Relaxed structures from a DFT study of the aqueous oxidation of the Si-Si bond of Si(SiH3)2(OH)-SiH3 (a cluster model of silicon) by H2O2 with HCl; 3 further explicit waters, its parts already together

They can include metastable forms and fragments. Learned potentials proposed many of the starting structures.

The reactants' complex (1 Cl, 19 H, 6 O and 4 Si atoms, singlet), relaxed in B3LYP-D4 in a continuum of water:
30
pbc="F F F"
O 0.216 -0.197 0.143
Si 0.646 0.866 1.396
Si 2.725 1.754 0.767
Si -0.989 2.553 1.54
Si 0.819 -0.325 3.418
O 0.166 -3.117 -1.229
O 1.278 -2.754 -0.39
Cl -2.237 -1.973 0.406
O -0.41 0.503 -2.297
O -2.902 0.125 -1.853
O 0.385 -1.591 -3.491
H -0.618 -0.729 0.286
H 2.618 2.448 -0.543
H 3.74 0.673 0.654
H 3.17 2.73 1.796
H -2.315 1.964 1.863
H -1.095 3.274 0.243
H -0.623 3.526 2.603
H 1.802 -1.433 3.285
H 1.277 0.6 4.488
H -0.496 -0.898 3.81
H -0.638 -2.874 -0.691
H 1.172 -1.779 -0.285
H -1.432 0.417 -2.186
H -0.059 0.32 -1.368
H -0.216 -1.911 -4.182
H -2.828 -0.528 -1.115
H -3.347 0.897 -1.468
H 0.292 -2.227 -2.739
H -0.103 -0.313 -2.86

The products' complex (1 Cl, 19 H, 6 O and 4 Si atoms, singlet), relaxed in B3LYP-D4 in a continuum of water:
30
pbc="F F F"
O -0.073 1.314 -0.627
Si 0.428 1.272 0.958
Si 2.375 2.593 1.036
Si -1.291 1.936 2.421
Si 2.091 -1.309 1.596
O 0.79 -0.308 1.349
O -1.468 -1.88 0.361
Cl -3.043 0.59 -0.819
O 1.213 -0.462 -2.306
O -2.482 -1.294 -3.263
O -0.506 -2.328 -1.981
H -1.034 1.111 -0.792
H 3.301 2.238 -0.071
H 3.078 2.408 2.333
H 1.99 4.023 0.9
H -2.019 3.117 1.889
H -0.679 2.312 3.725
H -2.247 0.825 2.656
H 3.335 -0.589 1.231
H 2.134 -1.702 3.023
H 1.919 -2.506 0.744
H -0.759 -1.425 0.857
H -2.085 -1.155 0.101
H 2.097 -0.639 -1.947
H 0.83 0.246 -1.734
H 0.242 -1.63 -2.109
H -2.773 -0.659 -2.562
H -3.237 -1.889 -3.399
H -1.288 -1.996 -2.557
H -0.84 -2.215 -1.014

An intermediate (1 Cl, 19 H, 6 O and 4 Si atoms, singlet), relaxed in B3LYP-D4 in a continuum of water:
30
pbc="F F F"
O 0.68 -1.489 0.262
Si 0.315 0.005 1.133
Si -1.779 -0.959 1.829
Si 1.536 0.051 3.134
Si -0.616 2.239 1.035
O 1.484 0.866 -0.063
O 2.698 0.104 -0.445
Cl 1.519 -1.417 -3.861
O 0.548 1.017 -2.433
O -1.943 0.142 -2.193
O -0.575 -2.093 -1.815
H 1.593 -1.466 -0.09
H -2.857 -0.728 0.816
H -2.274 -0.322 3.086
H -1.772 -2.433 2.079
H 2.845 0.753 2.997
H 0.751 0.776 4.173
H 1.822 -1.311 3.666
H 0.319 3.341 1.411
H -1.759 2.312 1.993
H -1.178 2.602 -0.3
H 0.922 0.995 -1.46
H 3.37 0.497 0.141
H 0.125 -1.98 -2.539
H -0.436 0.811 -2.37
H 0.955 0.236 -2.942
H -2.539 0.214 -2.956
H -2.456 0.442 -1.424
H -1.222 -1.336 -1.96
H -0.075 -1.871 -0.905
